Relaxed structures: Os(0001) on HfC(001) (rock salt structure)

The metal film is strained to fit the substrate, and the learned potential PET-MAD placed it. DFT then relaxed the substrate's upper half and the film's two nearest planes, with the rest of the film rigid.

The interface (32 C, 32 Hf and 56 Os atoms), relaxed in r2SCAN+rVV10:
120
Lattice="3.2741 3.2741 0 -13.0963 13.0963 0 0 0 26.9384" pbc="T T F"
C -1.637 1.637 5.5
C 1.637 1.637 5.5
C -1.637 4.911 5.5
C -8.185 8.185 5.5
C -4.911 8.185 5.5
C -1.637 8.185 5.5
C -11.459 11.459 5.5
C -8.185 11.459 5.5
Hf 0 0 5.581
Hf -3.274 3.274 5.581
Hf 0 3.274 5.581
Hf -6.548 6.548 5.581
Hf -3.274 6.548 5.581
Hf -9.822 9.822 5.581
Hf -6.548 9.822 5.581
Hf -9.822 13.097 5.581
C 0 0 7.819
Hf -1.637 1.637 7.819
Hf 1.637 1.637 7.819
C -3.274 3.274 7.819
C 0 3.274 7.819
Hf -4.911 4.911 7.819
Hf -1.637 4.911 7.819
C -6.548 6.548 7.819
C -3.274 6.548 7.819
Hf -8.185 8.185 7.819
Hf -4.911 8.185 7.819
C -9.822 9.822 7.819
C -6.548 9.822 7.819
Hf -11.459 11.459 7.819
Hf -8.185 11.459 7.819
C -9.822 13.096 7.819
Hf -0.006 0.009 10.118
C -1.636 1.639 10.126
C 1.626 1.65 10.093
Hf -3.266 3.268 10.118
Hf -0.001 3.273 10.096
C -4.921 4.923 10.113
C -1.624 4.9 10.093
Hf -3.277 6.553 10.13
C -8.184 8.186 10.105
C -4.91 8.186 10.132
Hf -6.547 9.823 10.133
Hf -3.281 9.828 10.123
C -11.447 11.45 10.114
C -8.185 11.461 10.132
Hf -9.818 13.094 10.131
Hf -6.542 13.09 10.124
Hf 1.626 1.654 12.333
Hf -4.901 4.906 12.348
Hf -1.622 4.901 12.332
Hf -11.465 11.47 12.35
Hf -1.633 1.643 12.408
C -3.286 3.286 12.402
C -3.235 6.508 12.427
Hf -8.181 8.188 12.371
Hf -4.916 8.198 12.411
C -6.548 9.822 12.441
Hf -8.172 11.454 12.41
C -13.086 13.085 12.402
C -9.863 13.136 12.429
C -3.295 9.841 12.522
C -6.528 13.074 12.52
C 0.001 3.276 12.561
Os -3.405 3.435 14.439
Os -12.941 12.972 14.439
Os -2.909 6.218 14.478
Os -6.53 9.844 14.524
Os -10.159 13.469 14.483
Os -7.163 7.18 14.781
Os -9.199 9.217 14.774
Os 0.906 2.373 14.926
Os -0.909 4.187 14.927
Os -5.349 5.36 15.027
Os -11.02 11.03 15.029
Os 1.633 4.914 15.086
Os -4.691 7.965 15.073
Os -8.412 11.686 15.072
Os -1.312 5.726 17.009
Os -7.615 8.763 16.964
Os -10.652 15.066 17.013
Os -0.101 1.257 17.093
Os -2.025 3.181 17.092
Os 0.569 3.851 17.119
Os -3.862 5.009 17.072
Os -5.755 6.902 17.111
Os -3.156 7.569 17.114
Os -5.054 9.493 17.077
Os -9.476 10.622 17.11
Os -6.885 11.324 17.077
Os -11.369 12.516 17.074
Os -8.809 13.221 17.115
Os -1.615 1.667 19.241
Os 0.957 2.368 19.241
Os -3.486 3.538 19.241
Os -0.913 4.239 19.241
Os -5.357 5.408 19.241
Os -2.784 6.11 19.241
Os -7.228 7.279 19.241
Os -4.655 7.981 19.241
Os -9.099 9.15 19.241
Os -6.526 9.852 19.241
Os -10.969 11.021 19.241
Os -8.397 11.723 19.241
Os -12.84 12.892 19.241
Os -10.268 13.594 19.241
Os -0.134 1.277 21.396
Os -2.005 3.148 21.396
Os 0.568 3.849 21.396
Os -3.876 5.019 21.396
Os -1.303 5.72 21.396
Os -5.747 6.89 21.396
Os -3.174 7.591 21.396
Os -7.617 8.761 21.396
Os -5.045 9.462 21.396
Os -9.488 10.631 21.396
Os -6.916 11.333 21.396
Os -11.359 12.502 21.396
Os -8.787 13.204 21.396
Os -10.658 15.075 21.396

The substrate's slab alone (32 C and 32 Hf atoms), relaxed in r2SCAN+rVV10:
64
Lattice="3.2741 3.2741 0 -13.0963 13.0963 0 0 0 26.9384" pbc="T T F"
C -1.637 1.637 5.5
C 1.637 1.637 5.5
C -1.637 4.911 5.5
C -8.185 8.185 5.5
C -4.911 8.185 5.5
C -1.637 8.185 5.5
C -11.459 11.459 5.5
C -8.185 11.459 5.5
Hf 0 0 5.581
Hf -3.274 3.274 5.581
Hf 0 3.274 5.581
Hf -6.548 6.548 5.581
Hf -3.274 6.548 5.581
Hf -9.822 9.822 5.581
Hf -6.548 9.822 5.581
Hf -9.822 13.097 5.581
C 0 0 7.819
Hf -1.637 1.637 7.819
Hf 1.637 1.637 7.819
C -3.274 3.274 7.819
C 0 3.274 7.819
Hf -4.911 4.911 7.819
Hf -1.637 4.911 7.819
C -6.548 6.548 7.819
C -3.274 6.548 7.819
Hf -8.185 8.185 7.819
Hf -4.911 8.185 7.819
C -9.822 9.822 7.819
C -6.548 9.822 7.819
Hf -11.459 11.459 7.819
Hf -8.185 11.459 7.819
C -9.822 13.096 7.819
Hf 0 0 10.103
C -1.637 1.637 10.131
C 1.637 1.637 10.131
Hf -3.274 3.274 10.103
Hf 0 3.274 10.103
C -4.911 4.911 10.131
C -1.637 4.911 10.131
Hf -6.548 6.548 10.103
Hf -3.274 6.548 10.103
C -8.185 8.185 10.131
C -4.911 8.185 10.131
Hf -9.822 9.822 10.103
Hf -6.548 9.822 10.103
C -11.459 11.459 10.131
C -8.185 11.459 10.131
Hf -9.822 13.096 10.103
C 0 0 12.433
Hf -1.637 1.637 12.355
Hf 1.637 1.637 12.355
C -3.274 3.274 12.433
C 0 3.274 12.433
Hf -4.911 4.911 12.355
Hf -1.637 4.911 12.355
C -6.549 6.548 12.433
C -3.274 6.548 12.433
Hf -8.185 8.185 12.355
Hf -4.911 8.185 12.355
C -9.823 9.822 12.433
C -6.548 9.822 12.433
Hf -11.459 11.459 12.355
Hf -8.185 11.459 12.355
C -9.823 13.096 12.433

The strained film alone (56 Os atoms), relaxed in r2SCAN+rVV10:
56
Lattice="3.2741 3.2741 0 -13.0963 13.0963 0 0 0 26.9384" pbc="T T F"
Os 0.845 2.302 14.757
Os -1.026 4.173 14.757
Os 1.547 4.875 14.757
Os -2.897 6.044 14.757
Os -0.324 6.746 14.757
Os -4.767 7.915 14.757
Os -2.195 8.617 14.757
Os -6.638 9.786 14.757
Os -4.066 10.487 14.757
Os -8.509 11.657 14.757
Os -5.937 12.358 14.757
Os -10.38 13.528 14.757
Os -7.808 14.229 14.757
Os -9.679 16.1 14.757
Os -0.244 1.213 16.885
Os -2.115 3.084 16.885
Os 0.458 3.785 16.885
Os -3.986 4.955 16.885
Os -1.413 5.656 16.885
Os -5.857 6.825 16.885
Os -3.284 7.527 16.885
Os -7.727 8.696 16.885
Os -5.155 9.398 16.885
Os -9.598 10.567 16.885
Os -7.026 11.269 16.885
Os -11.469 12.438 16.885
Os -8.897 13.14 16.885
Os -10.768 15.011 16.885
Os 0.843 2.3 19.063
Os -1.028 4.171 19.063
Os 1.545 4.872 19.063
Os -2.899 6.041 19.063
Os -0.326 6.743 19.063
Os -4.77 7.912 19.063
Os -2.197 8.614 19.063
Os -6.641 9.783 19.063
Os -4.068 10.485 19.063
Os -8.511 11.654 19.063
Os -5.939 12.356 19.063
Os -10.382 13.525 19.063
Os -7.81 14.227 19.063
Os -9.681 16.098 19.063
Os -0.248 1.208 21.218
Os -2.119 3.079 21.218
Os 0.453 3.781 21.218
Os -3.99 4.95 21.218
Os -1.418 5.652 21.218
Os -5.861 6.821 21.218
Os -3.289 7.523 21.218
Os -7.732 8.692 21.218
Os -5.159 9.393 21.218
Os -9.603 10.563 21.218
Os -7.03 11.264 21.218
Os -11.474 12.434 21.218
Os -8.901 13.135 21.218
Os -10.772 15.006 21.218
